Relaxed surfaces of Sr3Ga2O6 (R-3c)

Miller indices refer to the conventional cell with roughly a = 11.4 Å, c = 27.9 Å. A slab's termination, or an adsorbate's site, needn't be the most stable one. Unless it was free, the lattice is the bulk crystal's, which may come from another functional.

A (01-12) slab (24 Ga, 72 O and 36 Sr atoms), relaxed in r2SCAN with the first 64 atoms held:
132
Lattice="11.4526 0 0 0 11.4751 0 0 0 31.6122" pbc="T T F"
Sr 5.726 0.011 12.158
Sr 11.282 0.011 12.158
Sr 2.863 2.88 12.158
Sr 8.589 2.88 12.158
Sr 0 5.749 12.158
Sr 5.897 5.749 12.158
Sr 2.863 8.618 12.158
Sr 8.589 8.618 12.158
O 11.168 3.305 12.592
O 6.011 9.042 12.592
O 7.5 4.549 13.623
O 9.679 10.287 13.623
O 4.057 1.074 13.684
O 1.248 1.306 13.74
O 1.669 6.811 13.684
O 4.478 7.043 13.74
O 7.111 0.789 14.087
O 3.612 4.209 14.106
O 10.068 6.527 14.087
O 2.114 9.946 14.106
Ga 11.369 2.523 14.228
Sr 5.726 2.838 14.151
Ga 5.81 8.261 14.228
Sr 0 8.576 14.151
Ga 2.61 0.21 14.381
O 9.688 1.747 14.416
Ga 3.116 5.948 14.381
O 7.491 7.484 14.416
Ga 8.759 0.126 14.5
Ga 8.42 5.864 14.5
O 0.341 3.344 15.806
O 5.385 9.081 15.806
Sr 2.778 2.976 16.091
Sr 2.948 8.714 16.091
Sr 5.726 0.022 16.211
O 3.013 0.501 16.184
O 8.74 5.282 16.239
Sr 0 5.76 16.211
O 2.713 6.238 16.184
O 8.439 11.019 16.239
Sr 8.504 2.806 16.332
Sr 8.675 8.544 16.332
O 6.067 2.439 16.616
O 11.112 8.176 16.616
Ga 3.032 5.656 17.922
Ga 2.694 11.394 17.922
O 3.961 4.036 18.006
Ga 8.336 5.572 18.041
O 1.765 9.773 18.006
Ga 8.843 11.31 18.041
Ga 5.642 3.259 18.195
Ga 0.084 8.997 18.195
O 9.338 1.574 18.317
Sr 0 2.944 18.271
O 1.384 4.993 18.335
O 7.841 7.311 18.317
Sr 5.726 8.682 18.271
O 4.342 10.731 18.335
O 6.975 4.477 18.682
O 9.783 4.709 18.739
O 10.204 10.214 18.682
O 7.395 10.446 18.739
O 1.773 1.233 18.799
O 3.953 6.971 18.799
O 8.238 0.467 7.948
Sr 9.253 8.513 7.937
O 11.406 3.237 7.974
Sr 9.016 2.759 8.13
O 2.529 5.693 8.059
O 8.991 6.261 8.069
Sr 2.576 3.087 8.236
Sr 2.483 8.306 8.188
O 3.449 10.566 8.216
Sr 5.678 0.264 8.305
Sr 11.418 5.565 8.48
O 0.099 8.134 8.518
O 4.923 2.403 8.611
O 7.353 4.011 9.518
Ga 8.355 5.604 9.683
Ga 8.634 11.368 9.659
Ga 3.065 5.652 9.834
Ga 2.737 11.195 9.843
O 9.63 9.779 9.941
Ga 5.688 3.321 9.988
O 2.151 1.457 10.141
Ga 11.341 9.015 10.129
O 6.982 10.691 10.142
O 3.544 7.4 10.188
Sr 0.039 2.761 10.273
Sr 5.636 8.701 10.252
O 9.872 4.785 10.398
O 4.428 4.607 10.549
O 1.618 4.691 10.523
O 1.25 10.184 10.483
O 9.572 1.195 10.59
O 7.442 6.929 10.63
O 4 10.455 10.943
O 5.987 2.58 11.667
O 11.147 8.193 11.735
O 5.571 2.431 19.839
O 0.098 8.183 19.854
Sr 8.928 8.608 20.14
Sr 2.785 8.713 20.134
Sr 8.431 2.894 20.205
Sr 3.132 3.043 20.194
Sr 5.8 5.942 20.217
Sr 11.3 0.072 20.419
Sr 0.212 5.749 20.386
Sr 5.621 11.426 20.351
O 5.165 8.933 20.608
O 10.741 2.429 20.756
O 7.305 7.365 21.585
O 1.488 4.127 21.715
O 4.299 4.766 21.685
O 1.732 10.323 21.681
O 7.523 1.128 21.817
O 3.907 1.207 21.915
O 7.583 4.488 21.94
O 1.988 7.053 21.86
O 9.688 10.257 21.898
Ga 0.468 2.762 22.046
O 10.036 6.685 22.047
Ga 8.408 6.029 22.13
Ga 5.897 8.472 22.218
Ga 2.417 0.363 22.299
Sr 5.779 2.861 22.346
Ga 3.498 6.247 22.328
Ga 8.116 11 22.319
Sr 0.144 8.545 22.407
O 6.696 10.016 22.807
O 0.937 1.243 22.875
O 4.744 7.336 23.071

A (02-21) slab (36 Ga, 108 O and 54 Sr atoms), relaxed in r2SCAN with the first 82 atoms held:
198
Lattice="11.4526 0 0 -5.7263 19.0461 0 0 0 30.0515" pbc="T T F"
O 9.679 1.273 11.978
O 0.341 6.303 12.025
Sr 5.726 12.183 11.983
Ga 2.61 2.861 12.069
Ga 8.759 2.836 12.212
Sr 2.778 6.092 12.439
O 2.114 1.171 12.56
O 7.841 10.962 12.608
Sr 0.17 15.589 12.584
Sr 5.726 15.589 12.584
Sr 8.504 6.041 12.729
Ga 3.032 9.296 12.955
O 6.067 5.829 13.143
Ga 8.336 9.271 13.099
O 3.953 10.859 13.19
Sr 5.726 18.996 13.184
Ga 0.084 18.743 13.387
O -4.057 17.2 13.512
O -1.248 17.434 13.465
O 3.013 3.891 13.576
O 1.384 8.872 13.611
O 0.285 12.424 13.593
O 3.961 7.866 13.721
Sr 5.726 3.47 13.805
Sr -2.863 12.993 13.805
Sr 2.863 12.993 13.805
O 1.765 18.121 13.889
O 8.439 3.049 14.033
O 5.441 13.562 14.017
O 4.342 17.114 13.998
O 6.975 8.553 14.145
O -1.669 8.787 14.097
Ga 5.642 7.243 14.222
Sr 0 6.991 14.425
O 1.773 15.127 14.42
O 5.385 1.111 14.467
Ga -2.61 16.716 14.511
Ga 2.694 16.69 14.654
Sr 2.948 0.9 14.88
O 9.338 5.77 15.05
Sr 0 10.397 15.026
Sr 5.556 10.397 15.026
O -2.114 15.025 15.002
Sr 8.675 0.849 15.171
Ga 2.694 4.105 15.397
Ga 8.843 4.079 15.541
O 11.112 0.637 15.585
O 1.773 5.667 15.632
Sr 0 13.804 15.626
Ga 5.642 13.551 15.829
O 6.975 12.242 15.907
O 5.441 7.232 16.035
O -1.669 12.008 15.954
O -3.013 17.746 16.018
O 4.342 3.68 16.053
O 1.765 2.674 16.163
Sr 2.863 7.801 16.247
Sr 8.589 7.801 16.247
Sr 5.726 17.325 16.247
O 3.961 12.929 16.331
O 1.384 11.922 16.44
O 7.395 3.595 16.539
O 0.285 8.371 16.459
O 3.013 16.903 16.475
O 10.204 3.361 16.587
Ga 0.084 2.051 16.664
Sr 5.726 1.799 16.867
O 3.953 9.935 16.862
O 6.067 14.965 16.909
Ga -3.116 11.524 16.953
Ga 3.032 11.498 17.096
Sr -2.948 14.754 17.322
O 7.841 9.833 17.443
O 7.841 0.578 17.492
Sr 0.17 5.205 17.468
Sr 5.726 5.205 17.468
Sr 2.778 14.703 17.613
Ga -2.694 17.959 17.839
O 0.341 14.492 18.027
Ga 2.61 17.933 17.983
O 3.953 0.476 18.073
Sr 5.726 8.612 18.068
Sr 5.685 6.369 7.925
O -1.612 18.389 8.083
Sr -3.055 16.202 8.247
O 2.163 2.055 8.286
Sr -0.078 9.864 8.257
Ga 2.747 0.418 8.391
Ga 8.921 0.646 8.472
O 9.216 2.37 8.457
O 6.112 16.099 8.503
O 4.786 18.901 8.467
O 6.087 4.227 8.636
O 2.056 9.237 8.556
O 4.916 8.583 8.665
O 3.006 13.559 8.82
Sr 8.815 4.563 8.981
O -3.03 13.794 9.036
Sr 5.433 13.918 9.003
Sr 2.446 4.261 9.076
O -0.107 4.639 9.144
O 7.78 9.712 9.098
Ga 6.004 9.888 9.135
O -1.179 8.2 9.225
O 1.738 19.025 9.174
O 7.493 6.651 9.44
Ga 5.708 17.607 9.406
Ga 3.222 8.18 9.484
Sr 0.156 17.322 9.461
O -4.036 18.458 9.489
Sr -0.043 1.977 9.634
O 3.601 6.376 9.687
O 5.38 11.446 9.669
Ga 8.552 8.096 9.762
Sr 2.809 11.366 9.839
Sr 5.967 1.971 9.88
Sr -2.69 11.644 10.345
Ga 2.691 14.395 10.426
O -1.855 16.163 10.424
O -0.226 11.019 10.515
Ga -2.597 14.51 10.69
Sr 5.692 5.142 10.783
O 1.758 15.955 10.768
O 4.032 3.332 10.989
Ga -0.108 4.897 10.953
O 5.193 17.578 11.14
O 1.238 3.63 11.158
O 2.798 8.893 11.151
O 4.358 14.116 11.214
O 9.629 4.337 11.438
O 1.824 13.018 11.412
Sr -0.025 8.66 11.456
Sr 2.838 18.152 11.469
O 0.045 18.821 11.521
O 7.083 3.258 11.569
O 8.752 8.223 11.608
O -1.287 13.56 11.65
Sr -2.682 18.161 11.573
O -4.004 13.941 11.719
Ga 0.147 12.382 11.763
Ga 0.145 8.385 18.281
O 7.442 6.869 18.374
O -1.291 7.222 18.378
Sr -0.03 12.033 18.43
O -1.704 16.502 18.434
O 0.066 2.014 18.523
Sr 8.745 2.641 18.489
O -2.497 12.416 18.454
Sr 2.916 2.654 18.585
O -4.254 17.368 18.563
O 1.833 7.797 18.661
O 5.296 3.23 18.917
O 4.37 6.733 18.852
O 2.69 11.726 18.903
O 4.166 17.624 18.89
Ga -0.063 15.996 19.018
O 1.376 17.153 19.095
O 1.788 4.868 19.298
Ga 8.872 6.292 19.378
O -0.259 9.748 19.51
O 9.627 4.645 19.644
Sr 5.748 15.079 19.568
Ga 2.712 6.419 19.652
Sr -2.757 9.178 19.687
Sr -5.438 18.86 19.902
Sr 2.962 9.421 20.118
O -3.576 14.3 20.169
O 2.954 14.447 20.238
Ga -2.697 12.756 20.264
O 5.504 9.492 20.375
Ga 3.23 12.632 20.426
Sr 0.223 3.448 20.603
O 5.066 12.557 20.65
O 7.552 2.353 20.655
Ga 5.811 3.159 20.653
Ga 6.108 11.133 20.711
O 1.881 1.766 20.794
Sr 0.181 18.618 20.84
O 7.882 11.214 20.949
O -0.967 12.564 20.923
O -0.342 16.019 20.867
Sr -2.975 16.488 20.867
Sr 5.529 6.899 21.036
O 8.453 7.049 21.022
Sr 3.468 16.832 21.052
O 3.063 7.3 21.233
O 5.833 16.769 21.166
O 6.17 4.715 21.513
O 2.008 11.775 21.545
Sr 0.746 14.12 21.48
Ga 3.302 1.078 21.561
O 4.915 1.85 21.578
Sr -0.005 10.628 21.683
Ga 8.637 1.419 21.789
Sr 8.46 4.638 21.847
O -2.091 18.428 21.832
O 2.428 18.792 21.945
O 9.934 2.567 22.124

A (11-26) slab (36 Ga, 108 O and 54 Sr atoms), relaxed in r2SCAN with the first 72 atoms held:
198
Lattice="16.2123 0 0 -8.0903 18.1117 0 0 0 26.3919" pbc="T T F"
Sr 12.143 3.452 11.328
Sr 7.978 12.777 11.328
Sr 4.037 3.775 11.436
Sr 0.112 12.562 11.436
Sr -4.061 12.67 11.382
Sr 4.045 12.67 11.382
O -2.54 7.797 11.664
O -3.626 15.249 11.797
O 7.694 15.206 11.751
O -0.042 6.624 11.883
O 13.605 1.55 11.962
Ga -1.845 6.15 12.026
O 5.968 7.977 12.025
O 4.48 15.79 11.977
O -0.412 15.852 11.967
Ga 6.379 6.203 12.132
O 5.98 1.119 12.178
O 2.451 2.021 12.21
Sr -6.054 15.4 12.244
Sr 2.052 15.4 12.244
Ga 1.695 6.135 12.338
Ga 9.92 6.028 12.392
O 9.88 1.392 12.463
Ga -1.992 15.191 12.606
O 5.566 10.964 12.721
Ga 6.114 15.35 12.659
O 8.117 6.32 12.79
O -1.806 13.35 12.811
O -2.138 10.603 12.902
O 2.094 12.96 12.875
O 10.557 4.389 13.001
O 5.499 4.915 13.085
Sr -0.128 18.047 13.088
Sr -0.016 9.045 13.196
Sr 4.037 9.045 13.196
Sr 8.09 9.045 13.196
Sr 12.143 9.045 13.196
Sr -4.061 18.101 13.196
Sr 4.045 18.101 13.196
Sr 0.096 0.043 13.304
O -5.531 13.176 13.307
O 5.623 13.701 13.391
O -2.126 5.13 13.517
O 2.106 7.487 13.49
O 1.774 4.74 13.581
O 8.064 11.77 13.602
Ga 10.067 2.74 13.733
O 10.615 7.127 13.671
Ga 1.961 2.899 13.786
O 6.3 16.698 13.929
Ga 6.261 12.062 14
Sr 6.022 2.69 14.148
Sr 14.128 2.69 14.148
Ga -1.727 11.956 14.054
O -2.483 16.069 14.182
O -6.012 16.972 14.214
Ga 9.801 11.887 14.26
O 0.38 2.238 14.425
O 11.7 2.301 14.414
O 10.212 10.113 14.367
Ga 1.814 11.94 14.366
O 2.576 16.54 14.43
O 0.01 11.467 14.509
O 3.594 2.841 14.595
O 8.486 2.885 14.641
O 2.509 10.293 14.728
Sr 4.029 5.421 15.01
Sr 12.135 5.421 15.01
Sr -0.144 5.529 14.956
Sr -4.069 14.315 14.956
Sr 8.203 5.313 15.064
Sr 4.037 14.638 15.064
Sr 12.693 1.898 8.084
Sr 4.277 2.213 8.096
O 4.572 4.586 8.12
Sr 4.05 10.197 8.051
O 12.429 4.27 8.194
O 7.796 4.978 8.26
O -0.506 5.209 8.397
O -6.448 15.819 8.381
O 5.998 15.159 8.539
O -2.299 15.265 8.467
O 5.589 8.529 8.599
O 1.961 11.515 8.602
O 8.12 13.034 8.574
Ga 6.355 13.449 8.575
Sr 9.971 4.328 8.823
O -2.136 8.303 8.751
O 2.181 8.6 8.808
Ga 9.509 14.144 8.827
Ga 14.094 4.592 8.887
Ga 1.777 13.228 8.909
Ga -1.63 13.716 8.86
O 0.188 14.072 8.934
Ga 6.199 4.535 8.974
Sr 7.692 7.31 9.019
O 9.897 8.346 9.098
O 5.425 0.141 9.236
Sr 3.94 6.787 9.187
Sr -0.098 7.44 9.16
O 5.445 12.089 9.235
O 13.8 0.033 9.287
O 14.59 2.761 9.35
O 2.332 2.113 9.368
Sr -4.167 16.375 9.482
Sr -0.429 16.597 9.537
Sr 7.713 16.656 9.476
O 10.851 2.112 9.621
Sr 12.187 7.242 9.642
Sr 4.135 16.278 9.646
O 5.795 2.926 9.864
Sr 0.725 3.884 9.851
O -2.032 12.355 9.858
Ga 1.89 9.991 9.967
O 2.783 14.227 9.957
O 8.077 0.793 10.166
Ga 9.969 9.733 10.194
Ga 6.32 1.262 10.38
Ga 14.543 1.274 10.436
O 5.983 5.782 10.351
Sr -2.16 9.939 10.361
O -6.006 13.665 10.386
Ga 9.846 0.952 10.617
O 13.671 5.172 10.6
O 10.378 5.717 10.643
Sr 6.002 9.877 10.564
O 2.157 17.278 10.634
Ga 1.897 1.012 10.731
O 3.524 10.307 10.72
O 2.441 5.481 10.784
O 0.034 0.679 10.883
O 0.371 10.163 10.931
O 11.543 10.228 10.892
O 8.415 10.28 10.917
O -5.578 17.491 11.174
O 4.544 7.742 15.347
O 5.709 0.518 15.413
O -0.465 7.915 15.484
O -3.576 8.033 15.451
O 7.712 8.282 15.495
O -2.645 12.459 15.561
Ga -1.827 16.886 15.715
O 0.012 17.273 15.733
O 14.141 0.726 15.804
O 6.035 12.095 15.83
O 2.374 12.979 15.769
Ga 6.377 17.005 15.802
Sr 10.173 8.05 15.941
Ga -6.276 16.822 15.965
Ga 1.888 17.003 16.034
Sr 2.076 8.151 16.059
O 9.715 12.237 16.099
O 14.061 4.042 16.204
Ga 6.057 7.985 16.332
Ga -2.026 8.178 16.382
O 10.087 5.636 16.471
O 8.119 17.054 16.482
O 1.829 5.673 16.579
Sr -4.333 10.847 16.569
O -5.723 15.199 16.648
O 5.49 15.706 16.637
Sr 8.061 1.54 16.658
O 6.361 5.991 16.732
Sr 7.832 10.538 16.671
Sr 0.221 1.478 16.814
Sr 3.891 1.709 16.812
Sr 12.156 1.778 16.828
O 5.948 3.074 16.836
O 10.2 0.47 16.92
Sr 0.071 10.911 17.032
Sr 3.904 10.878 16.956
O -2.056 15.765 17.142
O 2.121 15.557 17.166
O -5.802 18.059 17.229
Ga 10.056 13.48 17.417
O 5.917 9.389 17.463
O -2.173 9.661 17.519
Ga 2.155 13.66 17.48
Ga 6.744 4.478 17.56
O 1.897 9.834 17.624
Ga 1.322 4.459 17.749
Ga -1.84 5.021 17.666
O -2.417 6.701 17.731
Sr -2.236 13.448 17.697
Sr 6.08 13.723 17.702
O 2.01 2.846 17.797
Ga 10.09 4.446 17.788
O 10.754 9.236 17.895
O -4.491 12.962 17.953
O 0.344 13.465 18.035
O 8.371 3.863 18.096
O 3.78 13.16 18.113
O 11.549 3.635 18.246
Sr 0.091 15.824 18.179
O 8.559 13.952 18.382
O -0.354 4.417 18.47
Sr -7.016 16.166 18.547
Sr -3.672 8.417 18.924

A (12-32) slab (36 Ga, 108 O and 54 Sr atoms), relaxed in r2SCAN with the first 73 atoms held:
198
Lattice="16.2123 0 0 8.0585 18.14 0 0 0 26.2163" pbc="T T F"
O 5.582 0.277 11.272
O 8.101 14.006 11.322
O 7.694 3.992 11.435
Ga 14.22 4.847 11.422
O 14.09 0.637 11.452
O 12.586 4.038 11.479
O 10.557 8.87 11.488
Sr 2.052 4.485 11.631
Sr 10.158 4.485 11.631
Ga 6.114 4.9 11.581
O 16.154 13.098 11.624
Ga 17.891 13.756 11.742
O 17.986 9.45 11.839
Ga 6.364 13.55 11.811
Ga 9.904 13.863 11.795
O 14.071 15.302 11.838
Ga 14.351 13.497 11.917
O 4.48 4.218 12.02
O 5.499 8.954 12.013
O 15.801 4.207 12.083
O 17.971 15.587 12.112
O 14.087 9.385 12.229
O 13.729 6.422 12.302
O 21.695 15.086 12.27
Sr 8.203 10.932 12.414
Sr 4.053 1.808 12.521
Sr 8.106 1.808 12.521
Sr 12.159 1.808 12.521
Sr 16.212 1.808 12.521
Sr 12.135 10.878 12.521
Sr 20.242 10.878 12.521
Sr 16.068 10.824 12.629
O 10.542 15.333 12.741
O 18.788 6.67 12.773
O 10.184 12.37 12.814
O 6.3 6.168 12.931
O 18.772 12.802 13.03
O 8.47 17.548 12.96
O 19.791 17.538 13.023
Ga 9.92 8.259 13.126
O 10.2 6.453 13.204
Ga 14.367 7.893 13.248
Ga 17.907 8.205 13.232
O 6.284 12.306 13.204
Ga 6.379 7.999 13.301
O 8.117 8.657 13.418
Sr 14.112 17.271 13.412
Sr 22.218 17.271 13.412
Ga 18.157 16.855 13.462
O 2.122 2.978 13.591
O 13.713 12.885 13.555
Ga 10.051 16.908 13.621
O 11.684 17.717 13.564
O 16.576 17.763 13.607
O 16.17 7.749 13.721
O 10.631 3.339 13.771
O 5.984 1.511 14.079
O 10.615 9.537 14.226
Sr 20.234 14.45 14.171
Sr 16.084 5.326 14.279
Sr 4.045 5.434 14.333
Sr 12.151 5.434 14.333
O 13.688 1.33 14.439
Sr 8.219 5.541 14.386
Sr 12.127 14.557 14.494
O 18.318 9.356 14.586
O 8.132 3.118 14.945
O 13.672 7.528 14.894
Ga 6.098 12.099 15.044
O 5.968 7.889 15.074
O 15.785 11.244 15.058
O 20.677 11.29 15.102
O 18.648 16.122 15.11
O 16.333 6.103 7.712
O 12.549 14.96 7.739
O 1.903 2.129 7.918
O 14.247 11.913 7.944
O 20.724 14.897 7.934
Sr 10.294 15.709 7.949
O 7.805 15.047 8.025
Ga 14.162 15.613 8.018
Sr 18.293 15.629 7.983
O 8.042 5.766 8.113
O 9.92 2.273 8.203
O 15.893 15.189 8.214
Ga 22.331 15.609 8.194
Sr 16.002 3.159 8.382
O 13.889 1.976 8.518
Ga 14.806 6.427 8.615
Ga 17.776 6.643 8.629
O 5.818 2.159 8.668
Ga 6.545 6.554 8.721
Ga 9.545 6.615 8.693
O 5.634 8.017 8.679
O 9.373 8.348 8.716
O 13.769 7.783 8.79
Sr 12.286 12.658 8.817
Sr 7.861 3.326 8.929
Sr 3.816 3.367 8.869
O 13.953 17.102 8.992
Sr 11.979 3.312 9.064
O 18.423 8.197 9.119
Sr 20.182 12.748 9.071
Sr 15.981 12.803 9.076
Sr 8.273 12.948 9.218
Ga 1.829 1.066 9.402
O 2.505 5.38 9.412
Sr 14.19 10.094 9.372
O 22.264 16.994 9.351
O 18.331 17.379 9.432
Ga 9.789 1.024 9.517
O 14.458 4.922 9.525
O 10.777 5.626 9.466
O 11.618 10.409 9.506
O 10.256 17.39 9.528
Ga 6.193 0.688 9.607
Ga 14.434 0.724 9.673
O 16.583 10.622 9.724
O 5.684 5.396 9.798
Ga 10.016 9.679 9.844
Sr 6.096 9.954 9.829
O 16.248 1.071 9.937
O 18.394 13.975 9.921
Ga 18.14 9.812 10.013
O 19.84 10.573 9.979
O 10.395 14.153 9.97
O 8.005 0.825 10.107
O 8.482 10.697 10.061
O 5.98 12.536 10.292
Sr 12.234 7.388 10.592
Sr 16.091 16.492 10.612
O 2.532 2.214 10.664
Sr 3.99 7.265 10.663
Sr 8.223 16.604 10.723
O 13.596 12.287 10.814
Sr 12.157 16.473 10.827
Sr 20.117 16.503 10.847
O 10.389 2.083 10.922
Sr 18.24 11.718 15.119
Ga 14.192 12.103 15.176
Sr 9.976 12.078 15.316
O 16.275 2.155 15.409
Ga 1.792 2.805 15.362
Ga 9.92 3.011 15.379
O 9.85 16.498 15.38
Ga 6.423 2.581 15.465
O 7.664 11.45 15.621
O 12.516 11.548 15.568
O 13.585 16.113 15.562
Ga 14.454 2.426 15.678
O 13.908 4.24 15.732
O 18.16 4.681 15.723
O 21.777 13.722 15.76
O 5.591 4.24 15.896
Sr 7.976 9.137 16.039
Sr 16.275 9.071 16.116
Sr 12.139 9.216 16.168
O 10.515 4.622 16.255
Sr 20.256 9.212 16.349
Sr 11.822 17.833 16.26
Ga 14.753 15.106 16.404
O 22.479 16.478 16.443
Sr 20.414 17.98 16.436
O 10.552 1.762 16.526
O 2.806 1.879 16.545
Sr 8.585 0.209 16.627
O 8.483 6.721 16.636
O 11.151 14.072 16.595
O 14.511 13.331 16.671
Ga 18.155 6.124 16.818
Ga 18.059 15.591 16.818
Sr 8.167 18.033 16.798
O 16.519 6.736 16.911
O 18.312 13.767 16.913
O 8.385 14.229 16.939
Ga 9.85 15.353 16.92
O 6.24 1.574 17.031
Ga 10.143 6.243 16.973
O 3.588 6.713 17.031
Ga 6.58 14.75 17.008
O 16.183 15.884 17.041
Sr 6.05 6.816 17.233
Sr 14.118 6.888 17.233
O 13.894 1.662 17.285
O 11.667 6.97 17.402
O 14.26 9.227 17.401
O 18.292 10.844 17.353
Sr 12.246 3.273 17.48
O 10.145 11.083 17.492
Sr 4.485 3.053 17.596
O 6.168 9.152 17.621
Sr 20.34 12.609 17.609
O 18.563 17.069 17.7
Sr 12.1 12.311 17.793
Sr 16.582 12.295 17.773
O 10.056 16.853 17.919
Sr 7.934 12.049 18.051
O 6.073 13.632 18.411

A (11-23) slab (36 Ga, 108 O and 54 Sr atoms), relaxed in r2SCAN with the first 80 atoms held:
198
Lattice="11.4751 0 0 5.7151 18.9953 0 0 0 29.8835" pbc="T T F"
O 1.506 4.108 11.948
O 4.482 14.806 12.09
O 8.125 18.933 12.242
Ga 8.194 13.02 12.264
O 10.379 2.171 12.396
Ga 11.242 3.777 12.409
Sr 14.246 12.976 12.37
O 4.41 1.814 12.626
O 7.244 2.754 12.587
Ga 5.505 3.319 12.625
O 8.109 6.437 12.729
Sr 5.693 6.918 12.95
Sr 8.55 16.416 12.95
Sr 14.288 16.416 12.95
O 3.276 7.4 13.171
Ga 5.88 10.518 13.275
O 4.142 11.083 13.313
O 6.976 12.022 13.274
Sr 8.615 0.861 13.531
Ga 11.618 10.06 13.491
O 12.481 11.666 13.505
Ga 3.192 0.817 13.636
O 8.975 13.899 13.658
O 12.618 18.027 13.81
Sr 8.476 4.355 14.027
O 9.879 9.729 13.952
Sr 2.739 4.201 14.099
O 5.214 4.453 14.083
Sr 5.681 13.981 14.099
O 16.378 18.577 14.064
O 10.952 4.182 14.211
Sr 11.419 13.827 14.172
O 13.863 14.27 14.443
O 6.744 9.507 14.524
O 9.683 18.373 14.524
O 12.713 9.102 14.652
O 6.881 16.056 14.74
Ga 2.456 7.689 14.78
Sr 8.508 7.798 14.813
O 2.372 1.875 14.882
Ga 11.304 17.569 14.996
Ga 5.566 17.263 15.14
O 13.154 6.088 15.327
O 10.641 15.902 15.326
Sr 11.43 1.74 15.394
Sr 8.55 11.237 15.394
Sr 14.288 11.237 15.394
O 6.459 6.573 15.462
O 15.421 16.387 15.461
Ga 11.534 5.212 15.647
Ga 5.797 4.906 15.792
O 9.014 1.604 15.906
O 10.219 6.419 16.048
Sr 8.592 14.677 15.974
Ga 14.644 14.786 16.008
O 4.387 13.373 16.136
O 7.417 4.102 16.264
O 3.237 8.205 16.345
O 10.357 12.968 16.264
Sr 5.681 8.648 16.616
O 6.149 18.293 16.576
O 12.197 3.898 16.724
Sr 11.419 8.494 16.688
O 11.886 18.022 16.705
Sr 14.361 18.274 16.688
O 7.221 12.746 16.836
Sr 8.624 18.12 16.761
O 4.482 4.448 16.978
O 8.125 8.576 17.13
Ga 8.194 2.662 17.152
Sr 2.771 2.619 17.257
O 4.619 10.809 17.283
Ga 5.482 12.415 17.296
O 10.125 10.452 17.514
O 12.959 11.391 17.475
Ga 11.22 11.957 17.512
O 13.824 15.075 17.617
Sr 2.813 6.059 17.837
Sr 8.55 6.059 17.837
Sr 11.408 15.556 17.837
O 4.599 12.222 7.677
O 7.548 13.103 7.884
O 7.853 16.646 8.029
Ga 5.872 13.408 8.2
Sr 5.57 17.078 8.287
Sr 3.06 7.718 8.395
O 10.331 3.085 8.58
Sr 8.765 7.733 8.556
O 14.651 17.063 8.552
Ga 11.62 1.878 8.698
O 6.469 3.074 8.726
O 1.669 2.782 8.826
O 3.036 5.531 8.838
Sr 8.583 11.227 8.803
O 10.438 9.679 8.932
Ga 5.982 1.433 9.037
Ga 3.695 11.562 9.048
Sr 8.838 14.909 9.035
O 7.166 9.328 9.144
Sr 13.841 14.91 9.06
O 0.276 0.214 9.227
Sr 12.037 4.807 9.18
O 5.052 14.662 9.171
Sr 5.545 5.153 9.279
O 11.295 14.327 9.256
O 4.474 0.746 9.63
O 4.034 9.881 9.565
O 7.93 5.845 9.685
Sr 8.335 18.174 9.688
O 7.347 0.555 9.814
O 12.727 7.594 9.853
O 13.92 12.363 9.976
Ga 14.026 17.966 9.972
Ga 5.655 8.98 10.077
Sr 8.591 2.899 10.218
O 4.765 7.4 10.216
Ga 11.324 8.687 10.219
Sr 3.121 2.545 10.614
O 9.774 7.77 10.742
Sr 11.494 12.211 10.65
O 12.861 16.616 10.689
Ga 11.426 15.437 10.754
O 6.444 16.832 10.773
Ga 5.803 15.169 10.902
O 9.972 16.523 10.987
O 9.089 11.856 11.104
O 7.362 14.19 11.126
O 10.24 4.794 11.197
Sr 2.794 6.036 11.176
Ga 8.986 6.129 11.167
O 4.675 4.436 11.407
O 11.897 9.756 11.631
O 14.81 18.368 11.556
Sr 11.347 18.628 11.67
O 6.066 9.335 11.842
Sr 17.131 18.932 11.76
Sr 2.911 9.465 11.877
Sr 8.596 9.605 11.884
O 12.162 14.201 11.901
O 6.978 1.638 18.114
O 8.864 15.894 18.065
Ga 5.866 0.139 18.189
O 4.101 0.646 18.214
Sr 14.327 9.547 18.286
O 1.109 1.243 18.414
Ga 5.825 18.679 18.39
Ga 8.91 9.5 18.496
O 8.882 3.7 18.566
O 15.525 18.529 18.704
O 10.98 13.195 18.861
O 4.433 7.701 19.041
Sr 11.377 3.225 19.068
Sr 6.215 3.692 19.085
O 12.774 7.618 19.122
O 9.862 8.009 19.085
O 5.184 12.694 19.107
Sr 8.501 13.12 19.061
Sr 14.165 13.243 19.232
O 2.142 4.267 19.39
O 12.299 18.117 19.525
Ga 8.06 16.303 19.679
O 6.742 17.666 19.65
Sr 14.207 16.511 19.799
O 7.072 5.994 19.853
O 8.118 10.237 19.995
Ga 11.281 7.621 20.209
Sr 2.895 0.425 20.344
Ga 5.539 6.914 20.284
Sr 5.519 10.454 20.311
O 7.18 14.792 20.261
O 12.216 15.113 20.442
Sr 8.764 0.814 20.534
Ga 3.401 4.278 20.595
Ga 5.69 13.737 20.579
O 4.278 2.736 20.662
O 14.492 10.112 20.671
Ga 11.317 13.548 20.671
O 15.732 14.825 20.765
O 9.155 17.137 20.844
O 10.371 2.512 21.034
O 4.212 5.763 21.145
Sr 8.33 7.828 21.081
Ga 12.785 10.546 21.096
O 12.643 12.285 21.107
O 10.366 6.375 21.18
Sr 2.823 7.79 21.178
O 7.08 2.73 21.303
Sr 9.039 4.247 21.271
O 11.841 9.052 21.421
O 9.716 13.145 21.368
O 5.961 8.255 21.451
Sr 11.346 17.196 21.532
O 6.311 12.335 21.611
Sr 5.413 16.783 21.619
Ga 5.6 1.882 21.692
O 14.888 17.774 21.651
Sr 8.376 11.607 22.148
O 4.849 0.427 22.214
